Relaxed structures from a DFT study of an O vacancy near the interface of amorphous Al2O3 on amorphous InGa3Zn2O8

They can include metastable forms and reference structures, such as a clean host or a free molecule. Learned potentials proposed many of the starting structures, and made any amorphous part.

A periodic cell (Al52Ga30In10O157Zn20), relaxed in r2SCAN:
269
Lattice="11 0 0 0 11 0 0 0 25.3497" pbc="T T T"
Ga 8.365 3.898 0.228
O 7.863 9.367 0.234
O 0.284 9.898 0.283
In 2.517 3.894 0.419
Zn 7.551 0.324 0.713
Zn 3.604 0.675 0.68
O 5.619 7.18 0.752
Ga 9.583 9.086 0.932
Ga 5.54 5.224 0.969
Ga 3.425 7.327 1.016
O 5.776 3.185 1.209
O 3.68 5.457 1.161
O 8.935 5.461 1.161
O 1.505 7.717 1.207
In 10.97 6.182 1.251
O 8.98 2.818 1.613
O 2.981 2.29 1.677
Zn 10.928 2.869 1.686
O 3.284 10.101 1.728
O 0.352 0.985 1.76
Zn 1.434 9.703 1.906
O 8.975 10.553 2.139
O 6.26 0.351 2.181
O 0.763 4.467 2.341
O 9.857 7.793 2.336
Ga 6.024 2.094 2.628
O 5.993 5.495 2.814
Zn 8.291 6.399 2.769
O 3.917 7.814 2.788
O 7.248 7.989 3.128
Ga 10.276 0.386 3.159
Zn 8.691 3.666 3.28
Ga 5.608 7.276 3.333
Ga 2.806 2.017 3.459
Ga 3.84 9.861 3.452
In 7.274 10.01 3.467
O 0.364 9.834 3.602
O 4.633 2.535 3.879
O 7.268 2.451 3.945
Zn 4.754 4.57 3.917
O 0.939 6.724 3.902
Ga 10.698 8.075 3.97
O 2.852 0.347 4.126
Ga 1.252 4.815 4.091
O 9.992 1.86 4.288
O 8.713 5.235 4.307
Zn 2.788 7.142 4.346
O 5.407 9.778 4.399
O 1.742 2.949 4.591
O 3.092 5.213 4.692
O 8.636 10.687 4.929
O 2.946 8.924 5.048
Zn 1.59 10.353 5.125
Ga 8.287 1.527 5.223
O 5.142 7.226 5.168
Ga 5.456 2.444 5.588
O 5.881 4.255 5.635
O 10.028 8.015 5.654
O 0.505 4.699 5.839
Zn 10.691 2.902 5.869
Ga 4.625 8.871 5.98
O 6.637 1.159 6.148
In 7.795 4.988 6.205
Zn 4.787 5.86 6.416
O 8.739 2.874 6.509
In 2.417 3.867 6.555
Zn 10.731 6.329 6.602
In 9.089 9.579 6.689
O 0.541 10.329 6.685
O 4.022 2.443 6.769
O 4.532 10.464 7.007
O 7.058 9.16 7.192
Ga 6.31 10.822 7.441
O 0.924 2.455 7.456
O 9.166 5.745 7.488
O 1.312 7.08 7.469
Zn 1.53 0.603 7.745
O 6.303 6.001 7.657
O 3.619 5.106 7.758
O 4.208 8.056 7.787
Ga 0.839 8.777 7.752
O 8.779 0.253 8.072
Ga 4.429 1.938 8.489
In 8.003 2.231 8.486
O 10.11 8.935 8.504
O 6.105 1.188 8.741
Zn 2.872 6.738 8.686
Ga 3.855 9.798 8.681
In 6.176 7.827 8.767
O 3.129 0.756 8.914
O 2.02 9.554 8.88
Ga 5.433 4.84 8.959
Ga 0.327 2.723 9.233
O 7.11 4.01 9.154
Zn 8.79 5.127 9.261
O 9.608 3.216 9.549
O 5.495 9.717 9.616
O 0.202 0.869 9.732
O 4.476 3.318 9.701
O 1.587 3.949 9.798
Ga 9.564 10.9 9.761
Ga 9.552 7.921 9.93
O 4.862 6.318 9.963
O 7.812 7.372 9.957
O 10.141 6.242 10.289
Zn 1.868 0.05 10.358
Zn 6.273 0.235 10.649
O 8.2 0.97 10.573
O 2.126 6.974 10.604
Ga 3.041 3.352 10.843
O 9.823 9.477 11.028
In 0.799 5.412 11.154
O 2.96 9.832 11.321
O 2.372 1.762 11.519
In 9.015 2.587 11.681
Ga 4.369 6.383 11.744
Zn 7.805 6.392 11.672
Ga 2.178 8.322 11.899
O 10.988 3.421 11.997
O 3.344 4.758 12.026
O 5.254 1.007 12.07
O 8.377 4.639 12.117
O 6.044 6.874 12.401
Zn 3.598 0.219 12.52
Ga 0.973 1.593 12.785
Ga 9.849 9.07 12.877
O 10.137 1.168 13.011
O 3.484 7.506 12.966
O 8.503 7.814 12.979
O 0.625 8.294 13.006
Ga 5.727 2.307 13.312
O 0.608 5.62 13.263
O 7.586 2.544 13.421
O 1.846 0.072 13.482
Ga 6.727 8.233 13.497
Al 0.141 4.012 13.691
Zn 4.143 4.035 13.681
O 6.633 10.019 13.673
Al 8.105 4.21 13.786
O 1.346 2.817 14.092
Al 0.714 7.021 14.277
O 9.817 9.934 14.51
O 9.652 3.943 14.612
Ga 9.662 0.795 14.783
O 7.524 5.572 14.756
Al 3.763 7.493 14.789
O 4.243 5.668 14.935
O 3.398 9.314 15.039
O 5.517 1.427 15.072
O 5.801 7.605 15.063
Al 2.034 10.483 15.111
Al 6.504 10.937 15.138
O 2.126 6.773 15.247
O 10.376 7.22 15.376
O 3.274 3.444 15.601
Al 5.895 5.795 15.601
O 8.102 0.444 15.816
Al 8.771 6.503 15.775
Al 1.579 2.522 15.872
Al 2.592 5.127 15.886
O 2.387 0.939 16.035
O 10.665 1.857 16.016
Al 10.055 8.924 16.032
O 0.877 4.275 16.127
O 8.329 8.226 16.091
O 0.773 9.637 16.064
Al 4.806 2.693 16.154
Al 9.957 3.569 16.429
O 5.896 4.111 16.395
O 5.82 9.861 16.383
Al 6.644 8.267 16.678
Al 4.157 9.407 16.654
O 9.065 5.158 16.909
O 8.213 2.856 16.958
O 4.138 7.683 16.965
O 6.787 6.382 17.116
Al 7.404 4.384 17.332
Al 8.061 1.196 17.449
O 2.733 5.34 17.625
O 4.431 1.961 17.676
O 3.04 10.197 17.658
O 1.679 2.529 17.817
Al 1.297 9.622 17.782
Al 2.818 1.025 17.931
Al 3.006 7.008 18.15
O 10.287 9.091 18.073
O 10.422 3.457 18.242
Al 1.29 4.349 18.25
O 1.523 7.956 18.242
O 6.644 0.601 18.31
O 6.918 8.558 18.411
O 9.466 0.774 18.451
Al 0.041 1.784 18.518
O 1.018 0.188 18.588
O 0.214 5.736 18.566
Al 7.342 6.851 18.887
Al 10.864 7.429 18.946
Al 9.565 5.057 18.956
O 7.601 4.782 19.05
O 9.088 6.873 19.053
Al 5.259 1.559 19.216
Al 9.559 10.218 19.333
Al 6.486 10.071 19.371
O 3.53 0.93 19.68
O 4.853 9.352 19.691
O 3.579 6.821 19.788
O 1.965 4.256 20.036
O 6.077 2.924 20.126
O 6.074 6.455 20.066
O 8.065 10.024 20.219
O 0.566 1.877 20.25
Al 1.083 0.14 20.481
Al 6.251 4.714 20.509
O 5.862 0.474 20.621
O 2.207 9.733 20.587
O 9.868 4.719 20.681
O 0.284 7.497 20.67
Al 5.019 7.827 20.668
Al 3.88 10.462 20.687
Al 3.031 5.49 20.79
O 10.538 10.306 20.767
Al 1.396 3.042 21.215
O 4.465 4.608 21.372
Al 6.675 1.839 21.484
Al 0.14 5.829 21.534
Al 1.831 8.142 21.537
O 6.356 8.544 21.67
O 1.902 6.244 21.916
O 3.689 8.204 21.905
Al 7.707 9.554 21.9
O 8.351 2.345 21.985
O 7.278 4.887 22.028
O 2.773 2.452 22.236
Al 8.965 4.217 22.152
O 1.111 0.381 22.277
O 0.503 3.977 22.388
O 4.021 10.938 22.484
Al 10.725 10.164 22.593
Al 4.216 3.401 22.651
O 9.198 9.05 22.729
O 5.714 2.47 22.841
O 9.884 6.037 22.778
O 7.207 0.082 22.868
Al 2.579 0.83 23.042
O 0.912 8.813 23.043
Al 8.531 1.344 23.468
Al 6.656 5.764 23.45
O 5.079 6.379 23.455
Al 4.293 7.904 23.504
Al 5.474 10.796 23.538
Al 9.329 7.468 23.562
O 10.04 0.473 23.878
O 9.327 3.781 23.949
Al 0.094 3.975 24.068
O 7.661 7.102 24.062
O 5.452 9.141 24.176
O 4.1 3.487 24.416
O 2.163 0.565 24.7
O 2.959 8.007 24.655
Al 5.762 2.606 24.765
O 6.692 4.569 24.829
Al 1.132 8.384 24.792
O 5.179 0.871 24.903
O 7.59 1.917 24.87
O 0.971 5.171 25.005
O 10.341 7.702 25.004
O 0.562 2.602 25.085
Al 6.653 8.187 25.084
Al 0.451 0.754 25.232

A periodic cell (Al52Ga30In10O157Zn20), relaxed in r2SCAN:
269
Lattice="11 0 0 0 11 0 0 0 25.3497" pbc="T T T"
Ga 8.365 3.909 0.235
O 7.866 9.373 0.228
O 0.281 9.903 0.285
In 2.516 3.898 0.428
Zn 7.559 0.329 0.72
Zn 3.601 0.671 0.678
O 5.614 7.187 0.743
Ga 9.583 9.088 0.932
Ga 5.539 5.23 0.97
Ga 3.429 7.337 1.011
O 5.781 3.187 1.212
O 3.68 5.465 1.157
O 8.941 5.469 1.161
In 10.976 6.187 1.25
O 1.508 7.723 1.2
O 8.976 2.823 1.615
O 2.983 2.286 1.674
Zn 10.923 2.869 1.692
O 3.284 10.094 1.722
O 0.349 0.985 1.766
Zn 1.432 9.705 1.908
O 8.974 10.554 2.139
O 6.261 0.351 2.18
O 0.775 4.465 2.331
O 9.859 7.795 2.332
Ga 6.024 2.094 2.63
O 5.992 5.5 2.813
Zn 8.293 6.395 2.776
O 3.918 7.812 2.788
O 7.25 7.989 3.123
Ga 10.273 0.384 3.167
Zn 8.692 3.655 3.293
Ga 5.61 7.28 3.341
Ga 3.839 9.853 3.447
Ga 2.809 2.014 3.457
In 7.275 10.01 3.47
O 0.364 9.833 3.602
O 4.633 2.534 3.878
Zn 4.76 4.571 3.924
O 0.939 6.721 3.887
O 7.266 2.444 3.951
Ga 10.697 8.073 3.969
O 2.853 0.341 4.118
Ga 1.254 4.812 4.085
O 9.985 1.866 4.289
O 8.707 5.229 4.313
Zn 2.785 7.139 4.348
O 5.408 9.766 4.392
O 1.742 2.946 4.584
O 3.091 5.211 4.688
O 8.645 10.684 4.928
O 2.947 8.921 5.046
Zn 1.594 10.351 5.124
Ga 8.282 1.52 5.234
O 5.142 7.22 5.172
Ga 5.456 2.436 5.59
O 5.878 4.249 5.639
O 10.022 8.007 5.649
O 0.501 4.696 5.83
Zn 10.682 2.905 5.873
Ga 4.627 8.867 5.982
O 6.631 1.143 6.145
In 7.789 4.982 6.216
Zn 4.779 5.86 6.425
O 8.735 2.863 6.522
In 2.415 3.865 6.548
Zn 10.726 6.323 6.602
In 9.083 9.569 6.692
O 0.536 10.326 6.677
O 4.017 2.439 6.764
O 4.531 10.458 7.004
O 7.05 9.151 7.182
O 1.318 7.074 7.446
O 0.923 2.453 7.452
O 9.169 5.731 7.495
Ga 6.308 10.814 7.456
Zn 1.526 0.597 7.737
O 6.298 5.997 7.659
Ga 0.838 8.767 7.739
O 3.609 5.101 7.76
O 4.203 8.049 7.79
O 8.765 0.24 8.084
Ga 4.421 1.935 8.485
In 8.004 2.229 8.508
O 10.111 8.911 8.488
O 6.101 1.195 8.74
Zn 2.852 6.725 8.697
Ga 3.85 9.792 8.677
In 6.172 7.824 8.766
O 3.124 0.747 8.901
O 2.014 9.545 8.87
Ga 5.432 4.837 8.965
Ga 0.33 2.719 9.227
O 7.111 4.011 9.154
Zn 8.791 5.124 9.273
O 9.618 3.219 9.569
O 5.504 9.728 9.597
O 0.196 0.866 9.729
O 4.468 3.316 9.696
O 1.57 3.948 9.815
Ga 9.552 10.909 9.776
Ga 9.554 7.917 9.925
O 4.86 6.315 9.966
O 7.808 7.384 9.956
Zn 1.863 0.038 10.346
O 10.13 6.238 10.304
Zn 6.271 0.243 10.647
O 8.198 0.99 10.579
O 2.098 6.948 10.606
Ga 3.034 3.352 10.841
O 9.819 9.477 11.021
In 0.763 5.381 11.2
O 2.964 9.816 11.298
O 2.367 1.748 11.487
In 9.043 2.601 11.703
Ga 4.37 6.376 11.747
Zn 7.805 6.401 11.667
Ga 2.169 8.31 11.879
O 3.354 4.751 12.029
O 5.247 0.998 12.071
O -0.001 3.433 12.093
O 8.357 4.643 12.102
O 6.043 6.879 12.402
Zn 3.583 0.214 12.503
Ga 0.957 1.595 12.748
Ga 9.85 9.079 12.873
O 10.131 1.132 12.994
O 3.481 7.509 12.956
O 8.506 7.818 12.982
O 0.622 8.301 12.999
Ga 5.729 2.299 13.309
O 0.632 5.626 13.292
O 7.583 2.544 13.416
O 1.838 0.057 13.459
Ga 6.73 8.238 13.494
Zn 4.143 4.019 13.677
O 6.641 10.021 13.677
Al 8.104 4.213 13.772
Al 0.232 4.028 13.862
O 1.424 2.749 14.061
Al 0.725 7.042 14.28
O 9.813 9.934 14.514
O 9.63 3.916 14.608
Ga 9.665 0.796 14.774
O 7.526 5.576 14.752
Al 3.768 7.503 14.773
O 4.239 5.673 14.925
O 3.41 9.321 15.038
O 5.523 1.427 15.077
O 5.8 7.609 15.062
Al 2.039 10.485 15.091
Al 6.508 10.937 15.141
O 2.136 6.808 15.256
O 10.383 7.23 15.379
O 3.286 3.453 15.609
Al 5.893 5.799 15.592
O 8.106 0.453 15.817
Al 1.61 2.52 15.841
Al 8.778 6.509 15.759
O 0.856 4.295 15.873
Al 2.582 5.138 15.854
O 2.397 0.933 16.035
O 10.671 1.861 16.014
Al 10.057 8.93 16.032
Al 4.815 2.698 16.149
O 8.331 8.226 16.093
O 0.78 9.642 16.056
Al 9.928 3.564 16.41
O 5.899 4.118 16.391
O 5.825 9.861 16.388
Al 6.646 8.266 16.679
Al 4.161 9.404 16.656
O 9.068 5.169 16.904
O 8.211 2.867 16.972
O 4.142 7.681 16.976
O 6.782 6.381 17.118
Al 7.402 4.404 17.328
Al 8.058 1.202 17.447
O 2.679 5.334 17.602
O 4.436 1.97 17.674
O 3.051 10.201 17.664
O 1.685 2.576 17.777
Al 1.308 9.633 17.77
Al 2.825 1.032 17.918
Al 2.994 7.003 18.138
O 10.29 9.107 18.07
O 10.452 3.482 18.207
O 1.521 7.966 18.239
O 6.645 0.608 18.312
Al 1.312 4.349 18.346
O 9.47 0.789 18.442
O 6.92 8.56 18.414
Al 0.046 1.794 18.478
O 1.033 0.212 18.563
O 0.228 5.742 18.581
Al 9.567 5.071 18.945
Al 7.345 6.855 18.885
Al 10.867 7.444 18.943
O 7.609 4.793 19.049
O 9.095 6.883 19.044
Al 5.261 1.57 19.215
Al 9.559 10.234 19.326
Al 6.486 10.075 19.368
O 3.524 0.948 19.676
O 4.85 9.36 19.685
O 3.576 6.809 19.775
O 6.081 2.931 20.128
O 1.986 4.254 20.071
O 6.075 6.459 20.065
O 0.577 1.901 20.216
O 8.067 10.042 20.214
Al 1.091 0.161 20.462
Al 6.257 4.72 20.514
O 5.852 0.481 20.619
O 2.209 9.749 20.583
O 9.873 4.725 20.67
O 0.283 7.514 20.668
Al 5.02 7.835 20.657
Al 3.886 10.479 20.679
Al 3.043 5.505 20.816
O 10.546 10.326 20.753
Al 1.392 3.032 21.237
O 4.473 4.615 21.384
Al 6.677 1.841 21.486
Al 0.134 5.845 21.529
Al 1.829 8.159 21.534
O 6.358 8.558 21.655
O 1.892 6.254 21.92
O 3.688 8.198 21.894
Al 7.708 9.565 21.893
O 8.355 2.352 21.983
O 7.285 4.893 22.029
O 2.778 2.46 22.249
Al 8.975 4.225 22.152
O 1.109 0.415 22.259
O 0.485 3.971 22.392
O 4.019 10.94 22.481
Al 10.727 10.185 22.583
Al 4.222 3.406 22.662
O 9.203 9.061 22.717
O 5.717 2.473 22.845
O 9.876 6.047 22.767
O 7.206 0.094 22.859
Al 2.579 0.833 23.042
O 0.919 8.839 23.037
O 5.083 6.386 23.445
Al 8.533 1.353 23.469
Al 6.66 5.769 23.451
Al 4.294 7.909 23.497
Al 5.474 10.803 23.534
Al 9.328 7.48 23.556
O 10.043 0.48 23.872
O 9.325 3.789 23.953
Al 0.092 3.972 24.075
O 7.662 7.111 24.057
O 5.455 9.146 24.166
O 4.104 3.493 24.424
O 2.959 8.014 24.646
O 2.158 0.559 24.696
Al 5.764 2.607 24.772
O 6.693 4.577 24.833
Al 1.133 8.395 24.787
O 5.174 0.874 24.901
O 7.59 1.917 24.871
O 0.972 5.172 25.002
O 10.346 7.708 24.994
O 0.56 2.601 25.09
Al 6.653 8.195 25.081
Al 0.449 0.756 25.238

A periodic cell (Al52Ga30In10O157Zn20, charge +1, net moment 1 μB), relaxed in r2SCAN:
269
Lattice="11 0 0 0 11 0 0 0 25.3497" pbc="T T T"
Ga 8.367 3.9 0.223
O 7.86 9.383 0.227
O 0.292 9.906 0.289
In 2.528 3.893 0.436
Zn 7.542 0.346 0.717
Zn 3.627 0.644 0.69
O 5.607 7.183 0.725
Ga 9.583 9.097 0.916
Ga 5.543 5.236 0.992
Ga 3.449 7.334 1.031
O 8.941 5.458 1.15
O 5.791 3.197 1.219
O 3.683 5.459 1.174
In 10.973 6.193 1.234
O 1.516 7.72 1.206
O 8.975 2.804 1.605
O 2.989 2.265 1.673
Zn 10.916 2.876 1.666
O 3.291 10.076 1.75
O 0.36 0.996 1.768
Zn 1.436 9.675 1.916
O 8.96 10.554 2.137
O 6.239 0.354 2.186
O 0.764 4.466 2.305
O 9.832 7.796 2.305
Ga 5.982 2.096 2.638
Zn 8.268 6.375 2.745
O 5.964 5.497 2.85
O 3.917 7.783 2.832
Ga 10.269 0.383 3.139
O 7.236 7.953 3.167
Zn 8.667 3.612 3.28
Ga 2.764 1.982 3.45
In 7.246 9.983 3.437
Ga 5.596 7.262 3.451
Ga 3.829 9.822 3.482
O 0.338 9.821 3.599
O 4.583 2.536 3.876
Zn 4.696 4.578 3.933
O 0.88 6.718 3.884
O 7.213 2.446 3.976
Ga 10.639 8.07 3.955
O 2.841 0.317 4.148
Ga 1.19 4.806 4.066
O 9.911 1.82 4.286
O 8.684 5.196 4.283
Zn 2.724 7.12 4.356
O 5.4 9.69 4.417
O 1.671 2.92 4.555
O 3.018 5.194 4.677
O 8.545 10.646 4.954
O 2.936 8.881 5.085
Zn 1.568 10.298 5.122
Ga 8.21 1.478 5.242
O 5.144 7.149 5.282
Ga 5.391 2.42 5.582
O 9.928 7.984 5.623
O 5.805 4.239 5.677
Zn 10.641 2.856 5.81
O 0.402 4.669 5.796
Ga 4.616 8.806 6.031
In 7.737 4.921 6.146
O 6.548 1.118 6.153
O 8.668 2.834 6.528
In 2.334 3.859 6.51
Zn 4.717 5.803 6.564
Zn 10.605 6.285 6.57
O 3.933 2.408 6.737
In 8.933 9.486 6.67
O 0.48 10.32 6.664
O 4.477 10.389 7.05
O 6.926 9.067 7.231
O 0.869 2.398 7.382
O 1.157 7.09 7.407
O 9.019 5.738 7.47
Ga 6.264 10.782 7.466
Zn 1.553 0.572 7.643
Ga 0.701 8.777 7.735
O 3.402 5.105 7.767
O 6.21 5.882 7.835
O 4.13 7.965 7.9
O 8.601 0.197 8.053
Ga 4.352 1.891 8.44
In 7.941 2.207 8.504
O 9.961 8.939 8.508
O 6.029 1.173 8.744
Zn 2.63 6.676 8.661
Ga 3.781 9.722 8.715
O 3.049 0.715 8.899
In 6.075 7.759 8.881
O 1.933 9.48 8.865
Ga 0.265 2.646 9.131
Ga 5.506 4.771 9.191
Zn 8.743 5.102 9.268
O 7.135 3.922 9.417
O 9.591 3.185 9.543
O 0.103 0.825 9.695
O 4.399 3.278 9.659
O 5.426 9.689 9.661
Ga 9.478 10.855 9.707
O 1.44 3.908 9.768
Ga 9.43 7.902 9.961
O 10.119 6.246 10.118
O 7.68 7.389 10.168
O 4.995 6.194 10.264
Zn 1.726 10.935 10.294
Zn 6.255 0.207 10.607
O 8.159 0.962 10.575
O 1.98 6.806 10.581
Ga 2.896 3.272 10.704
O 9.827 9.472 11.003
In 0.576 5.32 11.199
O 2.849 9.748 11.28
O 2.297 1.678 11.44
In 9.015 2.637 11.637
Ga 2.183 8.159 11.807
Zn 7.581 6.388 11.869
O 5.173 0.928 12.046
Ga 4.401 5.979 11.984
O 0.025 3.392 12.138
O 3.231 4.489 12.071
O 8.658 4.769 12.086
Zn 3.474 0.156 12.424
Ga 0.884 1.608 12.701
O 3.587 7.439 12.834
Ga 9.937 9.115 12.826
O 5.966 5.655 12.925
O 10.067 1.169 13.004
O 8.483 7.917 12.951
O 0.641 8.28 13.004
Ga 5.762 2.113 13.288
O 7.457 2.761 13.268
O 0.545 5.65 13.318
O 1.764 0.082 13.455
Zn 3.442 3.419 13.639
Al 8.227 4.322 13.715
O 6.821 10.314 13.812
Al 0.262 4.041 13.926
O 1.539 2.751 14.016
Ga 7.29 8.625 14.135
Al 0.632 7.061 14.339
O 9.806 9.957 14.488
O 9.646 3.774 14.612
Al 3.74 7.544 14.633
O 7.755 5.696 14.716
Ga 9.7 0.824 14.794
Al 5.914 5.751 14.773
O 4.14 5.775 14.894
O 5.832 7.634 14.909
O 3.398 9.335 15.006
O 5.581 1.557 15.115
Al 2.036 10.536 15.079
O 2.102 6.933 15.245
Al 6.569 0.083 15.334
O 10.315 7.319 15.494
O 3.338 3.488 15.6
O 0.942 4.341 15.762
Al 2.639 5.248 15.809
O 8.2 0.534 15.923
Al 1.623 2.554 15.87
O 8.157 8.397 15.918
O 2.459 0.986 16.007
O 10.743 1.886 16.016
Al 8.686 6.605 15.969
O 5.998 4.272 16.075
Al 10.061 9.032 16.054
O 0.774 9.743 16.056
Al 4.908 2.867 16.17
Al 9.873 3.541 16.432
O 5.811 9.887 16.381
Al 4.152 9.47 16.615
Al 6.391 8.154 16.765
O 9.155 5.165 16.909
O 8.158 2.939 17.005
O 7.053 6.459 17.11
O 4.376 7.788 17.083
Al 7.38 4.565 17.231
Al 8.098 1.294 17.546
O 2.742 5.403 17.565
O 3.069 10.264 17.636
O 4.516 2.11 17.675
O 1.746 2.634 17.767
Al 1.336 9.692 17.764
Al 2.893 1.1 17.904
O 10.301 9.153 18.035
Al 3.102 7.063 18.136
O 10.49 3.489 18.185
O 1.596 8.014 18.187
O 6.658 0.632 18.296
Al 1.404 4.401 18.358
O 6.945 8.588 18.417
O 9.512 0.851 18.498
Al 0.096 1.832 18.512
O 1.066 0.26 18.566
O 0.29 5.757 18.551
Al 9.608 5.082 18.899
Al 7.426 6.9 18.913
Al 10.946 7.458 18.91
O 7.619 4.845 19.007
O 9.178 6.92 18.995
Al 5.315 1.623 19.219
Al 9.59 10.266 19.335
Al 6.509 10.094 19.374
O 3.59 0.991 19.632
O 4.872 9.391 19.689
O 3.621 6.837 19.781
O 6.141 2.961 20.132
O 2.043 4.286 20.071
O 6.124 6.503 20.067
O 0.634 1.936 20.228
O 8.096 10.075 20.21
Al 1.119 0.189 20.477
Al 6.31 4.755 20.5
O 5.887 0.515 20.615
O 9.905 4.76 20.634
O 0.344 7.547 20.632
O 2.253 9.796 20.574
Al 5.059 7.871 20.671
Al 3.93 10.531 20.673
Al 3.089 5.543 20.834
O 10.583 10.342 20.753
Al 1.434 3.074 21.247
O 4.513 4.633 21.377
Al 6.714 1.869 21.499
Al 0.161 5.881 21.51
Al 1.868 8.195 21.535
O 6.39 8.607 21.651
O 1.917 6.28 21.919
O 3.713 8.223 21.9
Al 7.741 9.605 21.897
O 8.395 2.372 21.982
O 7.324 4.915 22.021
Al 9.02 4.258 22.139
O 1.134 0.436 22.269
O 2.805 2.485 22.252
O 0.49 3.999 22.38
O 4.049 10.977 22.473
Al 10.754 10.203 22.592
Al 4.253 3.433 22.663
O 9.889 6.076 22.733
O 9.229 9.081 22.713
O 5.743 2.497 22.849
O 7.232 0.124 22.861
O 0.946 8.857 23.034
Al 2.606 0.856 23.052
Al 6.679 5.772 23.45
O 5.106 6.401 23.413
Al 8.565 1.381 23.473
Al 9.338 7.494 23.546
Al 4.303 7.914 23.507
Al 5.498 10.816 23.533
O 10.066 0.492 23.876
O 9.347 3.811 23.948
Al 0.114 3.979 24.072
O 7.676 7.12 24.056
O 5.463 9.158 24.163
O 4.116 3.503 24.425
O 2.184 0.555 24.702
O 2.973 8.011 24.659
Al 5.775 2.625 24.774
O 6.695 4.582 24.833
Al 1.151 8.396 24.787
O 5.199 0.883 24.906
O 7.607 1.939 24.869
O 0.99 5.178 24.996
O 10.361 7.716 24.981
O 0.583 2.602 25.079
Al 6.655 8.197 25.076
Al 0.474 0.756 25.239
